Relaxed structures from a DFT study of Cl at the coincidence interface of Rh(111) with Ti(0001)

They can include metastable forms and reference structures, such as a clean host or a free molecule. Learned potentials proposed many of the starting structures, and made any amorphous part.

A periodic cell (ClRh96Ti52), relaxed in r2SCAN with the first 29 atoms held:
149
Lattice="10.749 0 0 -5.3745 9.3089 0 -5.3745 3.103 22.1486" pbc="T T T"
Ti -4.969 7.659 18.939
Ti -3.785 2.795 19.011
Ti -0.864 3.446 18.991
Ti 2.001 4.011 18.991
Ti 4.849 4.749 19.002
Ti -2.893 5.594 19.023
Ti 0.08 6.21 18.991
Ti 2.954 6.893 19.023
Ti -1.983 8.308 19.002
Ti 0.976 9.065 19.011
Ti -7.024 9.92 19.002
Ti -4.219 10.489 19.023
Ti -1.349 11.116 19.011
Rh 0.406 4.556 21.026
Rh -6.277 6.887 21.047
Rh -3.647 6.912 21.047
Rh -4.983 9.177 21.047
Rh -2.258 4.454 21.055
Rh -4.87 4.568 21.092
Rh 3.139 4.638 21.051
Rh -1.033 6.882 21.051
Rh 1.65 6.914 21.055
Rh -7.695 9.118 21.092
Rh -2.342 9.29 21.092
Rh -6.264 11.456 21.051
Rh -3.549 11.609 21.055
Rh 0.303 9.237 21.178
Rh -8.971 11.435 21.178
Rh -0.864 11.614 21.178
Rh 1.756 0.638 1.211
Rh 4.435 0.652 1.186
Rh 7.103 0.689 1.187
Rh 9.795 0.705 1.213
Rh 0.398 2.994 1.184
Rh 3.073 2.969 1.182
Rh 5.737 2.984 1.182
Rh 8.423 3.005 1.181
Rh -0.964 5.309 1.184
Rh 1.725 5.335 1.184
Rh 4.38 5.31 1.214
Rh 7.065 5.309 1.21
Rh -2.274 7.621 1.216
Rh 0.407 7.661 1.186
Rh 3.082 7.687 1.215
Rh 5.76 7.648 1.252
Rh -0.974 2.23 3.37
Rh 1.718 2.212 3.376
Rh 4.399 2.206 3.373
Rh 7.081 2.222 3.373
Rh -2.319 4.535 3.379
Rh 0.371 4.541 3.38
Rh 3.047 4.531 3.377
Rh 5.729 4.529 3.381
Rh -3.653 6.852 3.394
Rh -0.959 6.857 3.379
Rh 1.715 6.87 3.379
Rh 4.39 6.864 3.394
Rh -4.999 9.202 3.388
Rh -2.303 9.183 3.38
Rh 0.379 9.195 3.381
Rh 3.057 9.212 3.381
Rh 0.371 1.435 5.541
Rh -3.671 8.403 5.541
Rh 4.386 8.419 5.546
Rh 3.057 1.436 5.558
Rh 5.732 1.435 5.564
Rh 8.422 1.436 5.555
Rh 7.079 3.745 5.565
Rh -0.969 3.75 5.567
Rh 1.714 3.766 5.563
Rh 4.389 3.759 5.57
Rh -2.33 6.068 5.551
Rh 0.355 6.086 5.564
Rh 3.045 6.097 5.56
Rh 5.728 6.069 5.552
Rh -0.987 8.412 5.561
Rh 1.693 8.425 5.566
Rh 0.382 2.984 7.739
Rh -3.68 5.271 7.743
Rh -1 5.29 7.739
Rh 1.696 5.327 7.715
Rh -5.039 7.603 7.697
Rh -2.354 7.588 7.707
Rh 3.012 7.665 7.732
Rh -3.661 9.948 7.705
Rh -6.344 9.974 7.704
Rh -2.301 2.979 7.761
Rh 3.022 2.991 7.776
Rh 5.719 2.983 7.761
Rh 4.356 5.324 7.759
Rh 0.327 7.618 7.761
Rh -0.994 9.946 7.751
Rh 1.686 9.974 7.766
Rh -4.998 9.126 9.844
Rh 1.776 2.065 10.044
Rh -0.907 2.197 9.976
Rh 4.375 2.202 10.047
Rh 7.022 2.224 10.041
Rh 3.035 4.547 10.049
Rh -3.807 6.758 9.986
Rh -1.114 6.811 10.009
Rh 4.293 6.927 10.002
Rh -2.368 9.056 9.961
Rh 3.064 9.317 10
Rh -2.444 4.45 10.051
Rh 5.583 4.51 10.075
Rh 1.658 7.014 10.053
Rh 0.297 9.252 10.065
Cl 0.54 4.827 10.503
Ti -2.043 2.217 12.041
Ti 0.959 2.946 12.03
Ti -2.133 10.12 12.023
Ti -3.978 4.368 12.141
Ti -1.257 5.189 12.085
Ti -3.15 7.437 12.108
Ti -0.214 7.858 12.062
Ti 2.597 8.405 12.076
Ti -5.353 9.514 12.055
Ti 3.897 3.544 12.194
Ti 1.957 5.711 12.236
Ti 4.831 6.447 12.178
Ti 0.654 10.692 12.167
Rh -1.561 3.886 14.341
Ti -3.549 10.466 14.261
Ti -5.603 11.247 14.347
Ti -3.753 2.73 14.442
Ti 2.072 4.024 14.424
Ti 4.963 4.827 14.435
Ti -3.061 5.766 14.375
Ti 0.084 6.147 14.37
Ti 2.956 6.911 14.442
Ti -4.946 7.915 14.367
Ti -1.866 8.377 14.36
Ti 0.888 8.952 14.395
Ti -7.334 9.661 14.374
Ti -1.034 11.181 14.431
Ti 3.769 3.58 16.724
Ti -4.094 4.375 16.713
Ti -1.201 5.077 16.74
Ti -6.118 6.479 16.69
Ti -3.268 7.275 16.712
Ti -0.364 7.91 16.746
Ti -5.402 9.433 16.704
Ti 0.804 2.909 16.771
Ti 1.74 5.766 16.768
Ti 2.547 8.571 16.773
Ti -2.508 10.06 16.773
Ti 0.473 10.741 16.771
Ti -7.427 11.471 16.751

A periodic cell (Rh96Ti52), relaxed in r2SCAN with the first 29 atoms held:
148
Lattice="10.749 0 0 -5.3745 9.3089 0 -5.3745 3.103 22.1486" pbc="T T T"
Ti -4.969 7.659 18.939
Ti -3.785 2.795 19.011
Ti -0.864 3.446 18.991
Ti 2.001 4.011 18.991
Ti 4.849 4.749 19.002
Ti -2.893 5.594 19.023
Ti 0.08 6.21 18.991
Ti 2.954 6.893 19.023
Ti -1.983 8.308 19.002
Ti 0.976 9.065 19.011
Ti -7.024 9.92 19.002
Ti -4.219 10.489 19.023
Ti -1.349 11.116 19.011
Rh 0.406 4.556 21.026
Rh -6.277 6.887 21.047
Rh -3.647 6.912 21.047
Rh -4.983 9.177 21.047
Rh -2.258 4.454 21.055
Rh -4.87 4.568 21.092
Rh 3.139 4.638 21.051
Rh -1.033 6.882 21.051
Rh 1.65 6.914 21.055
Rh -7.695 9.118 21.092
Rh -2.342 9.29 21.092
Rh -6.264 11.456 21.051
Rh -3.549 11.609 21.055
Rh 0.303 9.237 21.178
Rh -8.971 11.435 21.178
Rh -0.864 11.614 21.178
Rh 1.748 0.646 1.219
Rh 4.428 0.659 1.192
Rh 7.096 0.695 1.191
Rh 9.787 0.711 1.22
Rh 0.392 3 1.188
Rh 3.067 2.976 1.186
Rh 5.731 2.991 1.186
Rh 8.417 3.011 1.185
Rh -0.97 5.315 1.189
Rh 1.718 5.341 1.19
Rh 4.374 5.317 1.22
Rh 7.061 5.315 1.216
Rh -2.278 7.627 1.224
Rh 0.401 7.667 1.191
Rh 3.075 7.692 1.22
Rh 5.753 7.654 1.259
Rh -0.982 2.24 3.378
Rh 1.709 2.221 3.384
Rh 4.39 2.216 3.379
Rh 7.073 2.231 3.378
Rh -2.328 4.546 3.386
Rh 3.037 4.543 3.388
Rh 5.721 4.54 3.389
Rh 0.363 4.551 3.388
Rh -3.664 6.861 3.407
Rh -0.97 6.864 3.389
Rh 1.706 6.879 3.39
Rh 4.379 6.874 3.405
Rh -5.01 9.213 3.4
Rh -2.313 9.192 3.389
Rh 0.369 9.204 3.389
Rh 3.048 9.221 3.389
Rh 3.045 1.448 5.564
Rh 5.72 1.448 5.574
Rh 0.358 1.459 5.561
Rh 8.409 1.451 5.564
Rh -0.98 3.765 5.578
Rh 1.701 3.78 5.577
Rh 4.376 3.773 5.578
Rh 7.068 3.759 5.574
Rh -2.334 6.074 5.573
Rh 0.344 6.095 5.58
Rh 3.02 6.105 5.585
Rh 5.713 6.083 5.562
Rh -3.684 8.416 5.551
Rh -0.999 8.421 5.569
Rh 1.68 8.438 5.575
Rh 4.368 8.432 5.559
Rh -3.699 5.293 7.747
Rh -5.06 7.623 7.704
Rh -2.365 7.599 7.724
Rh 2.985 7.675 7.749
Rh -6.361 9.999 7.719
Rh -3.676 9.968 7.71
Rh -2.316 2.994 7.766
Rh 0.376 3.023 7.772
Rh 3.019 3.007 7.775
Rh 5.703 3.003 7.774
Rh -0.993 5.299 7.787
Rh 1.657 5.33 7.794
Rh 4.33 5.342 7.775
Rh 0.313 7.634 7.768
Rh -1.01 9.956 7.763
Rh 1.671 9.989 7.779
Rh -5.029 9.166 9.833
Rh 1.748 2.142 10.032
Rh 4.355 2.219 10.048
Rh -0.883 2.29 10.03
Rh 7.003 2.265 10.05
Rh -2.41 4.485 10.01
Rh -3.835 6.779 9.988
Rh -1.096 6.818 10.006
Rh 1.582 6.939 10.042
Rh 4.252 6.943 10.006
Rh -2.408 9.095 9.96
Rh 3.054 9.382 10.014
Rh 5.553 4.532 10.102
Rh 2.934 4.556 10.066
Rh 0.286 9.244 10.079
Ti -1.097 5.111 11.886
Ti 0.953 2.968 12.026
Ti 2.611 8.369 12.022
Ti -2.107 10.115 12.017
Ti -2.027 2.175 12.056
Ti -3.931 4.359 12.118
Ti 1.912 5.642 12.058
Ti -3.085 7.396 12.082
Ti -0.188 7.828 12.062
Ti -5.301 9.476 12.054
Ti 3.915 3.535 12.191
Ti 4.851 6.428 12.163
Ti 0.675 10.683 12.162
Rh -1.5 3.873 14.292
Ti -2.973 5.738 14.34
Ti 0.088 6.094 14.303
Ti -7.305 9.592 14.346
Ti -3.524 10.46 14.253
Ti -3.699 2.713 14.437
Ti 2.099 4.015 14.401
Ti 5.022 4.81 14.427
Ti 2.92 6.842 14.37
Ti -4.912 7.866 14.357
Ti -1.854 8.374 14.357
Ti 0.912 8.936 14.389
Ti -5.595 11.205 14.359
Ti -1.006 11.172 14.43
Ti 3.776 3.576 16.717
Ti -4.077 4.377 16.705
Ti -1.194 5.067 16.734
Ti 1.733 5.767 16.748
Ti -6.136 6.474 16.672
Ti -3.262 7.252 16.701
Ti -0.358 7.892 16.737
Ti -5.386 9.421 16.705
Ti -7.411 11.454 16.742
Ti 0.817 2.899 16.768
Ti 2.559 8.552 16.762
Ti -2.5 10.054 16.771
Ti 0.482 10.733 16.768

A periodic cell (ClRh95Ti52), relaxed in r2SCAN with the first 29 atoms held:
148
Lattice="10.749 0 0 -5.3745 9.3089 0 -5.3745 3.103 22.1486" pbc="T T T"
Ti -4.969 7.659 18.939
Ti -3.785 2.795 19.011
Ti -0.864 3.446 18.991
Ti 2.001 4.011 18.991
Ti 4.849 4.749 19.002
Ti -2.893 5.594 19.023
Ti 0.08 6.21 18.991
Ti 2.954 6.893 19.023
Ti -1.983 8.308 19.002
Ti 0.976 9.065 19.011
Ti -7.024 9.92 19.002
Ti -4.219 10.489 19.023
Ti -1.349 11.116 19.011
Rh 0.406 4.556 21.026
Rh -6.277 6.887 21.047
Rh -3.647 6.912 21.047
Rh -4.983 9.177 21.047
Rh -2.258 4.454 21.055
Rh -4.87 4.568 21.092
Rh 3.139 4.638 21.051
Rh -1.033 6.882 21.051
Rh 1.65 6.914 21.055
Rh -7.695 9.118 21.092
Rh -2.342 9.29 21.092
Rh -6.264 11.456 21.051
Rh -3.549 11.609 21.055
Rh 0.303 9.237 21.178
Rh -8.971 11.435 21.178
Rh -0.864 11.614 21.178
Rh 1.781 0.632 1.22
Rh 4.463 0.641 1.179
Rh 7.133 0.68 1.195
Rh 9.822 0.695 1.227
Rh 0.423 2.985 1.193
Rh 3.098 2.959 1.191
Rh 5.766 2.973 1.195
Rh 8.451 2.996 1.192
Rh -0.941 5.299 1.191
Rh 1.749 5.325 1.195
Rh 4.406 5.296 1.222
Rh 7.09 5.3 1.222
Rh -2.247 7.611 1.221
Rh 0.433 7.648 1.19
Rh 3.107 7.676 1.22
Rh 5.785 7.64 1.258
Rh -0.928 2.212 3.395
Rh 1.757 2.191 3.397
Rh 4.44 2.179 3.381
Rh 7.13 2.2 3.389
Rh -2.275 4.521 3.394
Rh 0.412 4.521 3.395
Rh 3.086 4.511 3.39
Rh 5.774 4.51 3.394
Rh -3.609 6.843 3.403
Rh -0.918 6.839 3.39
Rh 1.755 6.854 3.392
Rh 4.437 6.851 3.395
Rh -4.951 9.188 3.406
Rh -2.254 9.168 3.385
Rh 0.419 9.176 3.378
Rh 3.102 9.195 3.399
Rh 5.789 6.051 5.547
Rh 0.432 1.416 5.589
Rh 3.115 1.412 5.574
Rh 5.793 1.397 5.567
Rh 8.487 1.405 5.585
Rh -0.924 3.731 5.585
Rh 1.759 3.747 5.589
Rh 4.444 3.73 5.575
Rh 7.134 3.714 5.579
Rh -2.272 6.047 5.58
Rh 0.407 6.066 5.589
Rh 3.09 6.07 5.557
Rh -3.602 8.39 5.573
Rh -0.925 8.389 5.57
Rh 1.755 8.393 5.587
Rh 4.449 8.398 5.556
Rh 4.427 5.214 7.72
Rh -4.882 7.635 7.697
Rh 3.035 7.659 7.745
Rh -2.248 2.934 7.784
Rh 5.791 2.916 7.768
Rh 0.426 2.961 7.789
Rh 3.092 2.953 7.777
Rh -3.608 5.222 7.755
Rh -0.933 5.255 7.787
Rh 1.722 5.287 7.787
Rh -2.262 7.572 7.761
Rh 0.386 7.597 7.786
Rh -0.922 9.917 7.778
Rh 1.771 9.946 7.788
Rh -6.26 9.953 7.779
Rh -3.577 9.95 7.772
Cl 4.475 6.866 9.395
Rh 5.715 4.386 10.024
Rh -3.658 6.684 9.998
Rh -2.204 9.073 10.047
Rh -0.819 2.133 10.087
Rh 4.438 2.123 10.073
Rh 7.116 2.127 10.08
Rh 1.837 2.169 10.079
Rh -2.301 4.391 10.086
Rh 0.405 4.518 10.114
Rh 3.051 4.561 10.057
Rh -1.001 6.772 10.078
Rh 1.691 6.912 10.126
Rh -4.82 9.117 10.069
Rh 0.432 9.182 10.073
Rh 3.178 9.213 10.105
Ti 4.54 6.577 11.674
Ti -2.17 2.345 12.111
Ti 0.739 2.972 12.144
Ti 3.73 3.646 12.117
Ti -4.059 4.546 12.129
Ti -1.202 5.174 12.14
Ti -3.276 7.411 12.13
Ti -0.386 7.993 12.12
Ti -2.58 10.187 12.124
Ti 1.675 5.714 12.175
Ti 2.366 8.656 12.184
Ti -5.576 9.525 12.191
Ti 0.366 10.869 12.175
Ti 4.899 4.936 14.32
Ti 2.949 7.009 14.339
Ti -5.041 7.683 14.311
Ti -3.788 2.767 14.417
Ti -0.869 3.441 14.381
Ti 2.032 4.095 14.432
Ti -2.872 5.616 14.411
Ti 0.011 6.331 14.402
Ti -2.06 8.476 14.422
Ti -4.161 10.569 14.406
Ti -1.275 11.309 14.436
Ti 0.79 9.178 14.457
Ti -7.119 9.952 14.456
Ti 0.774 2.889 16.744
Ti 3.738 3.616 16.733
Ti -4.165 4.412 16.7
Ti -1.248 5.091 16.742
Ti 1.676 5.79 16.738
Ti -6.215 6.476 16.668
Ti -3.322 7.253 16.687
Ti -0.425 7.95 16.748
Ti 2.498 8.589 16.709
Ti -5.411 9.352 16.69
Ti -2.538 10.082 16.722
Ti -7.5 11.541 16.744
Ti 0.406 10.791 16.776

A periodic cell (ClRh95Ti52), relaxed in r2SCAN with the first 29 atoms held:
148
Lattice="10.749 0 0 -5.3745 9.3089 0 -5.3745 3.103 22.1486" pbc="T T T"
Ti -4.969 7.659 18.939
Ti -3.785 2.795 19.011
Ti -0.864 3.446 18.991
Ti 2.001 4.011 18.991
Ti 4.849 4.749 19.002
Ti -2.893 5.594 19.023
Ti 0.08 6.21 18.991
Ti 2.954 6.893 19.023
Ti -1.983 8.308 19.002
Ti 0.976 9.065 19.011
Ti -7.024 9.92 19.002
Ti -4.219 10.489 19.023
Ti -1.349 11.116 19.011
Rh 0.406 4.556 21.026
Rh -6.277 6.887 21.047
Rh -3.647 6.912 21.047
Rh -4.983 9.177 21.047
Rh -2.258 4.454 21.055
Rh -4.87 4.568 21.092
Rh 3.139 4.638 21.051
Rh -1.033 6.882 21.051
Rh 1.65 6.914 21.055
Rh -7.695 9.118 21.092
Rh -2.342 9.29 21.092
Rh -6.264 11.456 21.051
Rh -3.549 11.609 21.055
Rh 0.303 9.237 21.178
Rh -8.971 11.435 21.178
Rh -0.864 11.614 21.178
Rh 1.782 0.642 1.221
Rh 4.461 0.653 1.188
Rh 7.129 0.69 1.196
Rh 9.821 0.706 1.224
Rh 0.423 2.994 1.192
Rh 3.098 2.966 1.189
Rh 5.763 2.982 1.193
Rh 8.449 3.006 1.192
Rh -0.942 5.31 1.192
Rh 1.747 5.333 1.192
Rh 4.404 5.307 1.221
Rh 7.09 5.31 1.22
Rh -2.247 7.624 1.223
Rh 0.43 7.661 1.191
Rh 3.105 7.687 1.217
Rh 5.784 7.65 1.256
Rh -0.929 2.228 3.393
Rh 1.756 2.207 3.395
Rh 4.439 2.2 3.391
Rh 7.129 2.217 3.387
Rh -2.277 4.538 3.393
Rh 0.41 4.538 3.394
Rh 3.083 4.53 3.388
Rh 5.774 4.53 3.389
Rh -3.614 6.856 3.401
Rh -0.919 6.855 3.39
Rh 1.756 6.867 3.389
Rh 4.434 6.866 3.396
Rh -4.955 9.202 3.401
Rh -2.262 9.18 3.398
Rh 0.422 9.188 3.389
Rh 3.101 9.209 3.394
Rh 0.431 1.437 5.584
Rh 3.113 1.433 5.578
Rh 5.789 1.418 5.567
Rh 8.482 1.426 5.581
Rh 4.44 3.747 5.561
Rh 7.133 3.736 5.573
Rh -0.926 3.751 5.585
Rh 1.758 3.766 5.585
Rh -2.274 6.066 5.579
Rh 0.406 6.084 5.588
Rh 3.091 6.086 5.566
Rh 5.783 6.069 5.554
Rh -3.606 8.409 5.572
Rh -0.928 8.406 5.575
Rh 1.755 8.411 5.588
Rh 4.445 8.418 5.555
Rh -3.634 5.254 7.748
Rh 4.424 5.279 7.722
Rh -4.924 7.629 7.678
Rh 3.067 7.649 7.721
Rh -2.25 2.96 7.777
Rh 0.432 2.99 7.784
Rh 3.097 2.999 7.781
Rh 5.776 2.957 7.761
Rh -0.932 5.282 7.778
Rh 1.748 5.319 7.793
Rh -2.281 7.596 7.762
Rh 0.389 7.621 7.782
Rh -0.926 9.945 7.778
Rh -6.264 9.977 7.759
Rh -3.576 9.979 7.76
Rh 1.759 9.97 7.775
Cl 4.458 7.397 9.846
Rh 5.704 4.47 9.969
Rh -3.67 6.716 9.986
Rh -2.193 9.114 10.037
Rh -0.822 2.199 10.085
Rh 1.844 2.213 10.076
Rh 4.451 2.18 10.071
Rh 7.095 2.193 10.063
Rh -2.309 4.436 10.057
Rh 0.42 4.551 10.1
Rh 3.087 4.634 10.054
Rh -1.006 6.801 10.067
Rh 1.676 6.944 10.113
Rh -4.796 9.185 10.05
Rh 0.422 9.23 10.074
Rh 3.113 9.314 10.104
Ti 4.579 6.343 11.915
Ti -2.168 2.302 12.102
Ti 0.735 2.949 12.149
Ti 3.728 3.576 12.106
Ti -4.061 4.462 12.105
Ti -1.205 5.146 12.126
Ti -3.253 7.378 12.121
Ti -0.376 7.966 12.12
Ti -2.589 10.165 12.122
Ti 1.667 5.688 12.152
Ti 2.378 8.615 12.193
Ti -5.546 9.51 12.205
Ti 0.38 10.801 12.187
Ti 4.912 4.854 14.346
Ti 2.952 6.973 14.339
Ti -5.033 7.654 14.306
Ti -3.771 2.726 14.419
Ti -0.87 3.412 14.38
Ti 2.049 4.079 14.408
Ti -2.892 5.579 14.388
Ti 0.008 6.292 14.392
Ti -2.056 8.441 14.417
Ti -7.111 9.918 14.447
Ti -4.151 10.546 14.413
Ti -1.274 11.265 14.436
Ti 0.801 9.132 14.46
Ti 0.78 2.883 16.742
Ti 3.725 3.595 16.735
Ti -4.15 4.392 16.705
Ti -1.254 5.079 16.738
Ti 1.678 5.772 16.734
Ti -6.211 6.463 16.686
Ti -3.32 7.23 16.684
Ti -0.422 7.934 16.748
Ti 2.505 8.577 16.712
Ti -5.41 9.339 16.692
Ti -2.534 10.059 16.723
Ti -7.494 11.52 16.745
Ti 0.407 10.783 16.775

A periodic cell (ClRh95Ti52), relaxed in r2SCAN with the first 29 atoms held:
148
Lattice="10.749 0 0 -5.3745 9.3089 0 -5.3745 3.103 22.1486" pbc="T T T"
Ti -4.969 7.659 18.939
Ti -3.785 2.795 19.011
Ti -0.864 3.446 18.991
Ti 2.001 4.011 18.991
Ti 4.849 4.749 19.002
Ti -2.893 5.594 19.023
Ti 0.08 6.21 18.991
Ti 2.954 6.893 19.023
Ti -1.983 8.308 19.002
Ti 0.976 9.065 19.011
Ti -7.024 9.92 19.002
Ti -4.219 10.489 19.023
Ti -1.349 11.116 19.011
Rh 0.406 4.556 21.026
Rh -6.277 6.887 21.047
Rh -3.647 6.912 21.047
Rh -4.983 9.177 21.047
Rh -2.258 4.454 21.055
Rh -4.87 4.568 21.092
Rh 3.139 4.638 21.051
Rh -1.033 6.882 21.051
Rh 1.65 6.914 21.055
Rh -7.695 9.118 21.092
Rh -2.342 9.29 21.092
Rh -6.264 11.456 21.051
Rh -3.549 11.609 21.055
Rh 0.303 9.237 21.178
Rh -8.971 11.435 21.178
Rh -0.864 11.614 21.178
Rh 1.776 0.631 1.216
Rh 4.453 0.64 1.185
Rh 7.124 0.68 1.196
Rh 9.817 0.696 1.226
Rh 0.417 2.985 1.192
Rh 3.094 2.956 1.19
Rh 5.76 2.972 1.196
Rh 8.445 2.995 1.192
Rh -0.948 5.299 1.191
Rh 1.744 5.324 1.193
Rh 4.401 5.296 1.22
Rh 7.086 5.3 1.22
Rh -2.253 7.613 1.219
Rh 0.425 7.65 1.19
Rh 3.101 7.677 1.218
Rh 5.78 7.639 1.257
Rh -0.938 2.212 3.394
Rh 1.748 2.191 3.395
Rh 4.432 2.183 3.387
Rh 7.121 2.201 3.39
Rh -2.286 4.521 3.395
Rh 0.402 4.522 3.392
Rh 3.078 4.51 3.383
Rh 5.767 4.513 3.393
Rh -3.62 6.84 3.402
Rh -0.929 6.84 3.388
Rh 1.746 6.855 3.384
Rh 4.43 6.852 3.394
Rh -4.962 9.188 3.402
Rh -2.272 9.164 3.398
Rh 0.409 9.178 3.381
Rh 3.095 9.196 3.395
Rh 3.081 6.066 5.541
Rh 0.421 1.417 5.585
Rh 3.103 1.409 5.577
Rh 5.784 1.399 5.571
Rh 8.478 1.406 5.586
Rh -0.935 3.732 5.586
Rh 1.749 3.743 5.581
Rh 4.434 3.729 5.572
Rh 7.126 3.716 5.58
Rh -2.283 6.048 5.58
Rh 0.394 6.068 5.581
Rh 5.779 6.054 5.56
Rh -3.613 8.39 5.57
Rh -0.938 8.39 5.574
Rh 1.742 8.395 5.578
Rh 4.447 8.399 5.558
Rh 4.434 5.24 7.697
Rh -4.927 7.614 7.722
Rh 3.06 7.656 7.684
Rh -2.257 2.936 7.781
Rh 3.082 2.947 7.766
Rh 5.78 2.924 7.768
Rh 0.417 2.961 7.786
Rh -3.628 5.239 7.764
Rh -0.946 5.261 7.785
Rh 1.704 5.283 7.752
Rh -2.295 7.569 7.769
Rh 0.363 7.605 7.771
Rh -6.261 9.935 7.778
Rh -3.597 9.938 7.778
Rh -0.937 9.917 7.78
Rh 1.76 9.943 7.789
Cl 3.933 6.701 9.643
Rh 5.722 4.4 10.02
Rh 3.047 4.537 10.043
Rh -3.72 6.695 9.988
Rh -4.857 9.085 10.023
Rh -0.826 2.131 10.073
Rh 4.426 2.132 10.072
Rh 7.108 2.129 10.076
Rh 1.83 2.173 10.083
Rh -2.317 4.406 10.079
Rh 0.378 4.509 10.115
Rh -1.014 6.778 10.081
Rh 1.637 6.926 10.129
Rh -2.239 9.083 10.05
Rh 0.402 9.197 10.078
Rh 3.174 9.229 10.105
Ti 4.688 6.613 11.817
Ti -2.148 2.33 12.103
Ti 0.755 2.977 12.14
Ti 3.745 3.655 12.139
Ti -4.029 4.531 12.125
Ti -1.186 5.174 12.142
Ti -3.235 7.43 12.111
Ti -0.366 7.992 12.125
Ti -2.534 10.204 12.136
Ti 1.669 5.719 12.192
Ti 2.383 8.686 12.191
Ti -5.531 9.516 12.174
Ti 0.381 10.88 12.176
Ti 4.92 4.917 14.34
Ti 2.978 7.004 14.325
Ti -4.997 7.686 14.317
Ti -3.756 2.757 14.418
Ti -0.855 3.443 14.379
Ti 2.05 4.095 14.432
Ti -2.864 5.627 14.398
Ti 0.025 6.335 14.409
Ti -2.045 8.471 14.423
Ti -7.081 9.948 14.449
Ti -4.143 10.576 14.403
Ti -1.252 11.311 14.443
Ti 0.805 9.179 14.456
Ti 0.781 2.889 16.744
Ti 3.744 3.613 16.74
Ti -4.151 4.413 16.699
Ti -1.244 5.09 16.741
Ti 1.686 5.791 16.738
Ti -6.211 6.472 16.68
Ti -3.304 7.245 16.692
Ti 2.511 8.586 16.703
Ti -5.399 9.358 16.692
Ti -2.534 10.08 16.723
Ti -7.489 11.536 16.743
Ti -0.416 7.956 16.75
Ti 0.415 10.793 16.777

A slab (ClRh96Ti52, net moment 15.5 μB), relaxed in r2SCAN with the first 29 atoms held:
149
Lattice="10.749 0 0 -5.3745 9.3089 0 0 0 32.92" pbc="T T F"
Ti 9.1 0.612 13.345
Ti -0.865 3.447 13.334
Ti 2.001 4.011 13.334
Ti 4.849 4.749 13.345
Ti 0.08 6.211 13.334
Ti 5.78 7.66 13.281
Ti -1.983 8.309 13.345
Ti 1.156 1.181 13.366
Ti 4.026 1.808 13.354
Ti 6.964 2.796 13.354
Ti -2.893 5.595 13.366
Ti 2.954 6.894 13.366
Ti 0.976 9.066 13.354
Rh -0.889 2.148 15.394
Rh 1.826 2.3 15.398
Rh -2.259 4.455 15.398
Rh 0.405 4.557 15.369
Rh 3.139 4.639 15.394
Rh 5.879 4.569 15.435
Rh -3.647 6.913 15.39
Rh -1.033 6.882 15.394
Rh 1.649 6.914 15.398
Rh 4.472 6.888 15.39
Rh 3.054 9.119 15.435
Rh -4.983 9.178 15.39
Rh -2.342 9.291 15.435
Rh 7.153 2.127 15.521
Rh 4.511 2.305 15.521
Rh 0.302 9.237 15.521
Cl -0.431 1.706 4.676
Ti 5.358 9.287 6.434
Ti 5.804 1.467 6.543
Ti 8.624 2.199 6.454
Ti 0.846 2.914 6.456
Ti 3.692 3.587 6.539
Ti 6.607 4.299 6.515
Ti 1.648 5.713 6.541
Ti 4.554 6.467 6.519
Ti -3.339 7.206 6.516
Ti -0.409 7.903 6.525
Ti 2.952 0.711 6.564
Ti -1.258 5.11 6.585
Ti 2.419 8.573 6.563
Ti 9.097 0.522 8.637
Ti 1.218 1.204 8.633
Ti 4.147 1.933 8.718
Ti 7.035 2.654 8.711
Ti -0.834 3.347 8.654
Ti 2.042 4.049 8.71
Ti 4.947 4.788 8.677
Ti -2.958 5.519 8.69
Ti 0.032 6.265 8.717
Ti 2.902 6.92 8.692
Ti 5.769 7.691 8.684
Ti -2.063 8.318 8.699
Ti 0.791 9.115 8.72
Ti 10.711 0.042 11.038
Ti 2.828 0.72 11.056
Ti 5.782 1.456 11.122
Ti 8.647 2.174 11.075
Ti 0.792 2.858 11.08
Ti 3.723 3.572 11.092
Ti 6.612 4.366 11.068
Ti -1.256 5.059 11.083
Ti 1.676 5.74 11.097
Ti 4.546 6.435 11.054
Ti -3.294 7.197 11.059
Ti -0.398 7.928 11.097
Ti 2.519 8.582 11.06
Rh 8.499 1.429 17.714
Rh 0.43 1.467 17.683
Rh 3.104 1.491 17.711
Rh 5.782 1.454 17.749
Rh -0.917 3.767 17.689
Rh 1.753 3.805 17.689
Rh 4.444 3.82 17.715
Rh 7.153 3.754 17.712
Rh -2.28 6.082 17.683
Rh 0.385 6.098 17.689
Rh 3.072 6.122 17.683
Rh 5.794 6.108 17.683
Rh -3.629 8.447 17.683
Rh -0.973 8.421 17.714
Rh 1.714 8.425 17.711
Rh 4.431 8.426 17.683
Rh 1.757 0.681 19.881
Rh 4.431 0.679 19.898
Rh 7.127 0.671 19.898
Rh 9.826 0.669 19.88
Rh 0.417 3.003 19.879
Rh 3.101 3.021 19.887
Rh 5.786 3.009 19.898
Rh 8.48 2.991 19.887
Rh -0.943 5.325 19.879
Rh 1.747 5.341 19.879
Rh 4.439 5.348 19.88
Rh 7.125 5.326 19.881
Rh -2.295 7.653 19.88
Rh 0.39 7.657 19.887
Rh 3.089 7.663 19.881
Rh 5.782 7.66 19.878
Rh -0.932 2.23 22.082
Rh 1.752 2.23 22.082
Rh 4.437 2.232 22.088
Rh 7.129 2.229 22.088
Rh -2.279 4.556 22.082
Rh 0.408 4.557 22.078
Rh 3.093 4.56 22.082
Rh 5.782 4.562 22.086
Rh -3.624 6.884 22.084
Rh -0.937 6.88 22.082
Rh 1.751 6.883 22.082
Rh 4.439 6.885 22.084
Rh -4.966 9.21 22.085
Rh -2.284 9.208 22.086
Rh 0.406 9.208 22.088
Rh 3.1 9.209 22.086
Rh 0.407 1.453 24.266
Rh 3.093 1.453 24.265
Rh 5.781 1.454 24.264
Rh 8.469 1.453 24.263
Rh -0.938 3.78 24.263
Rh 1.75 3.782 24.263
Rh 4.436 3.783 24.264
Rh 7.124 3.782 24.265
Rh -2.283 6.107 24.265
Rh 0.405 6.108 24.264
Rh 3.093 6.11 24.265
Rh 5.78 6.11 24.268
Rh -3.626 8.434 24.268
Rh -0.939 8.434 24.264
Rh 1.75 8.435 24.265
Rh 4.438 8.435 24.268
Rh 1.756 0.677 26.421
Rh 4.442 0.677 26.418
Rh 7.128 0.679 26.418
Rh 9.817 0.68 26.42
Rh 0.412 3.006 26.418
Rh 3.097 3.005 26.418
Rh 5.783 3.005 26.418
Rh 8.472 3.005 26.418
Rh -0.933 5.33 26.417
Rh 1.753 5.333 26.418
Rh 4.439 5.333 26.42
Rh 7.127 5.331 26.421
Rh -2.276 7.657 26.42
Rh 0.41 7.659 26.418
Rh 3.097 7.662 26.421
Rh 5.785 7.66 26.423
